Relaxed surfaces of BaPd3O7 (R-3)

Miller indices refer to the conventional cell with roughly a = 8.0 Å, c = 18.3 Å. A slab's termination, or an adsorbate's site, needn't be the most stable one. Unless it was free, the lattice is the bulk crystal's, which may come from another functional.

A (2-1-16) slab (10 Ba, 70 O and 30 Pd atoms), relaxed in r2SCAN+rVV10:
110
Lattice="10.967 0 0 -5.1194 12.5777 0 0 0 30.9848" pbc="T T F"
O 5.621 2.039 8.299
Ba 8.35 1.308 8.729
O 7.698 3.732 8.953
O 1.386 12.367 9.463
Pd 5.835 3.446 9.587
Pd 5.133 1.131 9.937
O 0.634 9.808 10.157
O 0.279 6.886 10.376
O 6.23 5.097 10.513
O 4.245 2.889 10.606
O -0.846 4.12 10.598
Pd 8.183 4.74 10.556
O 9.477 1.108 10.925
Ba 3.646 5.747 10.982
Pd 1.285 11.377 11.131
O -0.493 12.304 11.168
O 3.256 10.818 11.278
Pd 0.684 8.433 11.457
O -2.172 6.158 11.662
O 2.541 8.065 11.666
O 7.966 3.266 11.785
Pd -0.293 5.673 11.785
Pd 9.85 2.705 12.024
O 1.546 4.959 11.985
O 7.107 0.307 12.212
O 0.795 2.208 12.307
Pd 3.872 12.398 12.373
O 1.08 10.054 12.707
O 5.842 11.849 12.654
Ba 5.73 2.391 12.883
O 0.07 7.242 12.882
Pd 3.045 9.54 12.853
O 4.96 8.985 13.001
O -0.614 4.26 13.276
Ba -1.515 10.907 13.284
O 4.224 6.075 13.407
O 9.543 1.387 13.521
Pd 1.324 3.757 13.482
O 3.265 3.255 13.69
Pd 0.54 0.841 13.786
O 2.462 0.477 13.917
O 3.608 11.125 13.913
Pd 5.542 10.571 14.152
O -3.585 9.877 14.266
O 2.887 8.391 14.439
Pd 4.708 7.65 14.475
O 6.645 7.101 14.644
O 1.876 5.15 14.777
Pd 3.803 4.787 14.856
O 1.043 2.377 14.997
O 5.791 4.206 14.989
Pd 2.989 1.875 15.202
O 5.953 12.156 15.233
O 4.914 1.33 15.318
Ba 0.774 7.363 15.324
Ba 9.443 3.183 15.661
O 5.303 9.216 15.667
Pd 7.228 8.671 15.783
O -0.855 10.968 15.752
O 4.427 6.341 15.995
O -1.793 8.17 15.988
Pd 6.414 5.759 16.129
O 8.341 5.396 16.208
O 3.572 3.445 16.341
O 7.33 2.155 16.546
Pd 5.509 2.896 16.51
O 2.835 0.669 16.719
Pd -0.445 12.553 16.833
O -3.211 10.069 17.068
O 1.49 11.999 17.072
Pd -1.289 9.705 17.199
O 6.953 7.291 17.294
Pd -2.074 6.79 17.503
O 0.674 9.159 17.464
O 5.993 4.472 17.578
O -0.136 6.286 17.709
Ba -4.354 12.217 17.701
O 5.258 1.561 17.984
Pd 7.172 1.006 18.132
O -0.82 3.304 18.103
Ba 4.487 8.155 18.102
O 9.137 0.493 18.278
O -0.744 11.275 18.331
Pd 1.226 10.726 18.612
O -1.545 8.338 18.678
O 3.11 10.24 18.772
O 8.672 5.587 19
Pd 0.368 7.841 18.961
Pd -0.457 4.873 19.2
O 2.251 7.28 19.2
O 7.676 2.482 19.318
O 1.422 4.388 19.323
Pd 9.533 2.113 19.527
O 1.841 12.306 19.707
O 5.59 10.82 19.817
Pd 3.812 11.747 19.854
Ba 6.571 4.799 20.003
O 0.74 9.439 20.06
Pd 2.035 5.806 20.429
O 0.096 6.426 20.387
O 5.972 7.657 20.378
O 3.987 5.45 20.472
O -1.029 3.66 20.609
O 9.583 0.739 20.828
Pd 5.084 9.416 21.048
Pd 4.382 7.1 21.398
O 3.712 10.757 21.522
O 2.519 6.814 22.032
Ba 1.867 9.238 22.256
O 4.596 8.507 22.686
